Relaxed point defects in ZnIn2SnO6 (R3)

Each is one defect in a periodic cell, named by the atoms that it adds and removes. Nearby atoms may have rearranged, and its site needn't be the most stable one. Unless it was free, the lattice is the bulk crystal's, which may come from another functional.

F in place of one O atom (FIn12O35Sn6Zn6, charge -1), loosely relaxed in r2SCAN:
60
Lattice="-2.6992 7.7919 -4.7756 -5.3984 6.2335 4.7756 5.3984 6.2335 4.7756" pbc="T T T"
Zn -2.698 7.791 -4.736
O -3.453 9.242 -3.122
Sn -2.706 10.901 -2.206
In -2.718 7.784 -1.57
O -1.538 6.136 -0.786
O 0.732 7.567 -0.766
O -1.848 9.552 -0.773
O 1.109 10.823 -0.761
O -4.289 10.857 -0.777
O -1.978 12.304 -0.763
Zn -2.692 4.646 0.043
Zn -0.002 9.334 0.038
Zn -5.398 9.376 -0.012
Zn -2.719 14.004 0.08
In -2.693 10.895 0.845
In -0.046 6.289 0.9
In 2.682 10.89 0.857
O -1.059 4.576 1.605
O -3.409 6.146 1.645
O 1.938 6.082 1.617
O -0.923 8.033 1.646
O 1.612 9.226 1.628
O -6.516 13.978 1.606
O 1.813 3.32 1.657
O -3.784 9.261 1.652
O -6.112 10.797 1.654
O -0.735 10.811 1.654
O -3.602 12.642 1.659
O 1.808 12.645 1.668
O -1.084 13.924 1.651
O -3.442 15.469 1.668
Sn -5.447 12.532 2.493
Sn -2.709 7.81 2.598
Sn 2.661 7.75 2.568
Sn -0.008 12.464 2.586
Sn -2.692 17.132 2.589
In -5.459 9.269 3.104
In -2.701 4.683 3.178
In 2.688 4.655 3.244
In 0.004 9.359 3.198
In -2.699 14.013 3.213
O 3.534 6.437 4.008
O -1.859 6.455 4.012
O 1.093 7.713 4
O -4.305 7.751 4.007
O -1.959 9.211 4.023
O 3.424 9.182 3.982
F -4.476 11.042 4.004
O 0.855 11.125 4.019
O -1.594 12.387 4.018
O 0.728 13.874 4.013
O -1.856 15.792 4.016
O -1.958 18.538 4.016
Zn -2.55 10.898 4.972
In -2.694 7.817 5.622
In 2.687 7.78 5.617
In 0.033 12.473 5.626
O 1.804 9.544 6.415
O -0.946 14.182 6.39
O -1.052 10.829 6.455

F in place of one O atom (FIn26O77Sn13Zn13, charge +1), loosely relaxed in r2SCAN:
130
Lattice="-2.6992 10.9087 4.7756 10.7968 -3.1168 4.7756 8.0976 7.7919 -4.7756" pbc="T T T"
Zn 8.095 7.801 -4.747
O 7.197 6.435 -3.138
O 9.738 7.686 -3.134
O 7.356 9.256 -3.134
Sn 5.4 6.238 -2.2
Sn 10.801 6.221 -2.197
Sn 8.091 10.906 -2.195
In 8.106 7.788 -1.602
O 3.448 2.957 -0.758
O 6.255 4.88 -0.777
O 11.64 4.879 -0.774
O 3.81 6.165 -0.784
O 9.209 6.162 -0.777
O 14.611 6.185 -0.792
O 6.149 7.627 -0.776
O 11.539 7.632 -0.779
O 8.936 9.559 -0.77
O 6.503 10.851 -0.77
O 8.826 12.312 -0.764
O 6.236 14.235 -0.767
Zn 2.697 4.672 0.033
Zn 8.104 4.675 0.024
Zn 13.5 4.69 0.02
Zn 5.399 9.338 -0.019
Zn 10.796 9.343 0.028
Zn 8.089 14.029 0.028
In 5.399 6.215 0.829
In 10.796 6.228 0.839
In 16.193 6.234 0.828
In 2.697 10.899 0.838
In 8.097 10.898 0.834
In 13.492 10.911 0.842
In 5.401 15.615 0.819
In 2.703 1.55 0.851
In 8.068 1.624 0.904
O 7.061 -0.087 1.604
O 10.052 1.443 1.613
O 4.676 1.466 1.635
O 12.591 3.307 1.639
O 7.167 3.352 1.643
O 4.321 4.585 1.647
O 9.72 4.569 1.626
O 15.129 4.585 1.64
O 1.937 6.122 1.644
O 12.758 6.137 1.643
O 4.454 7.956 1.597
O 9.897 7.977 1.646
O 15.293 7.977 1.643
O 1.628 9.254 1.642
O 12.436 9.257 1.645
O 15.457 10.812 1.639
O 12.591 12.656 1.645
O 9.72 13.919 1.644
O 4.306 13.983 1.628
O 1.796 3.296 1.65
O 7.353 6.152 1.653
O 7.019 9.259 1.657
O 4.671 10.821 1.694
O 10.054 10.808 1.65
O 1.818 12.647 1.667
O 7.18 12.607 1.7
O 7.349 15.468 1.656
Sn 5.348 12.534 2.523
Sn 5.376 3.127 2.594
Sn 10.794 3.11 2.567
Sn 2.666 7.772 2.572
Sn 8.102 7.796 2.587
Sn 13.494 7.79 2.581
Sn 10.795 12.46 2.583
In 5.35 9.257 3.091
In 5.396 0.003 3.169
In 10.798 -0.004 3.216
In 2.685 4.671 3.184
In 8.091 4.687 3.183
In 13.49 4.67 3.178
In 10.803 9.345 3.175
In -0.006 9.354 3.176
In 16.193 9.351 3.169
In 2.689 14.03 3.193
In 8.104 14.012 3.19
In 13.492 14.031 3.172
O 11.916 -1.619 4.009
O 8.834 -0.147 3.991
O 6.241 1.773 3.99
O 11.637 1.772 3.995
O 9.198 3.049 3.976
O 3.799 3.058 4.009
O 6.135 4.527 4.009
O 11.529 4.518 3.992
O 3.536 6.447 3.996
O 14.336 6.444 4.007
O 8.939 6.452 4.007
O 1.103 7.738 4.008
O 6.503 7.748 4.004
O 11.909 7.732 4.005
O -1.96 9.205 3.993
O 3.447 9.192 3.985
O 8.845 9.202 4.012
O 14.245 9.19 4.016
F 6.287 11.04 4.018
O 0.855 11.115 4.008
O 11.637 11.119 4.011
O 3.866 12.393 4.003
O 9.205 12.394 4.017
O 14.605 12.416 3.992
O 6.143 13.801 4.015
O 11.535 13.878 3.996
O 14.343 15.804 3.988
Zn 8.089 1.561 4.8
Zn 5.393 6.235 4.811
Zn 10.796 6.231 4.802
Zn 2.706 10.897 4.797
Zn 13.496 10.913 4.792
Zn 8.264 10.882 4.947
In 10.781 3.115 5.6
In 2.697 7.78 5.614
In 8.098 7.784 5.622
In 10.825 12.493 5.619
O 9.728 1.46 6.413
O 9.893 4.861 6.416
O 7.03 6.139 6.414
O 4.662 7.702 6.41
O 10.062 7.706 6.422
O 1.808 9.532 6.416
O 7.218 9.552 6.412
O 12.768 12.373 6.423
O 9.76 10.838 6.453
Sn 8.094 4.674 7.35
Sn 5.406 9.354 7.344
Sn 10.808 9.345 7.369

F in place of one O atom (FIn12O35Sn6Zn6, charge +1), loosely relaxed in HSE06:
60
Lattice="-2.6992 7.7919 -4.7756 -5.3984 6.2335 4.7756 5.3984 6.2335 4.7756" pbc="T T T"
O -3.452 9.268 -3.131
Sn -2.694 10.908 -2.209
In -2.711 7.799 -1.61
O -1.527 6.174 -0.788
O 0.751 7.554 -0.772
O -1.858 9.558 -0.79
O 1.124 10.846 -0.779
O -4.277 10.875 -0.79
O -1.961 12.305 -0.78
Zn -2.685 4.66 0.006
Zn 0.007 9.347 0.01
Zn -5.387 9.355 -0.04
Zn -2.697 14.032 0.023
Zn 2.696 14.021 0.012
In -2.693 10.902 0.822
In 2.699 10.895 0.837
In -0.042 6.299 0.892
O 1.813 3.316 1.643
O -1.031 4.59 1.61
O 1.931 6.106 1.619
O -3.414 6.16 1.64
O 1.634 9.238 1.626
O -0.742 10.826 1.643
O -1.061 13.931 1.645
O -6.483 13.986 1.624
O -0.924 8.019 1.651
O -3.773 9.269 1.654
O -6.129 10.829 1.696
O -3.615 12.606 1.695
O 1.816 12.638 1.656
O -3.446 15.483 1.663
Sn -5.444 12.54 2.51
Sn -2.706 7.811 2.591
Sn 2.671 7.761 2.558
Sn 0.005 12.465 2.568
Sn -2.684 17.132 2.588
In -2.694 4.684 3.15
In -5.455 9.256 3.069
In 2.698 4.661 3.208
In 0.007 9.367 3.162
In -2.689 14.013 3.177
O 3.525 6.444 3.984
O -1.866 6.455 3.996
O 1.109 7.743 3.977
O -4.294 7.764 3.988
O -1.946 9.207 4.005
O 3.448 9.179 3.966
F -4.528 11.037 4.003
O 0.85 11.125 3.992
O -1.575 12.406 4
O 0.753 13.859 3.988
O -1.863 15.789 4.005
O -1.935 18.528 4.008
Zn -2.534 10.901 4.938
In -2.69 7.817 5.599
In 2.696 7.79 5.597
In 0.039 12.468 5.599
O 1.805 9.531 6.418
O -0.943 14.174 6.373
O -1.028 10.835 6.458

F in place of one O atom (FIn12O35Sn6Zn6, atomic moments summing to 0.8 μB), loosely relaxed in HSE06:
60
Lattice="-2.6992 7.7919 -4.7756 -5.3984 6.2335 4.7756 5.3984 6.2335 4.7756" pbc="T T T"
Zn -2.695 7.784 -4.757
O -3.444 9.261 -3.132
Sn -2.686 10.906 -2.213
In -2.704 7.796 -1.604
O -1.524 6.169 -0.789
O 0.755 7.555 -0.774
O -1.849 9.557 -0.791
O 1.13 10.84 -0.78
O -4.271 10.868 -0.79
O -1.955 12.304 -0.78
Zn -2.675 4.66 0.008
Zn 0.013 9.343 0.017
Zn -5.381 9.355 -0.037
Zn -2.689 14.031 0.028
In -2.686 10.9 0.824
In 2.707 10.892 0.838
In -0.034 6.297 0.893
O 1.824 3.317 1.641
O -1.027 4.585 1.606
O 1.944 6.099 1.617
O -3.405 6.155 1.638
O -0.913 8.022 1.648
O 1.639 9.235 1.623
O -3.766 9.265 1.65
O -0.73 10.822 1.638
O -1.055 13.929 1.641
O -6.481 13.986 1.617
O -6.121 10.82 1.689
O -3.603 12.608 1.691
O 1.822 12.64 1.652
O -3.435 15.478 1.658
Sn -5.438 12.538 2.502
Sn -2.697 7.808 2.587
Sn 2.679 7.759 2.555
Sn 0.011 12.463 2.565
Sn -2.677 17.13 2.585
In -5.447 9.254 3.072
In -2.685 4.681 3.152
In 2.705 4.657 3.213
In 0.014 9.366 3.165
In -2.683 14.009 3.178
O 3.534 6.441 3.985
O -1.855 6.452 3.995
O 1.114 7.737 3.977
O -4.286 7.758 3.988
O -1.94 9.206 4.005
O 3.451 9.176 3.966
F -4.517 11.034 4.005
O 0.86 11.124 3.99
O -1.569 12.401 3.998
O 0.756 13.86 3.987
O -1.854 15.785 4.001
O -1.929 18.526 4.006
Zn -2.527 10.899 4.947
In -2.682 7.815 5.6
In 2.704 7.789 5.598
In 0.047 12.466 5.599
O 1.814 9.532 6.415
O -0.933 14.173 6.371
O -1.021 10.833 6.454
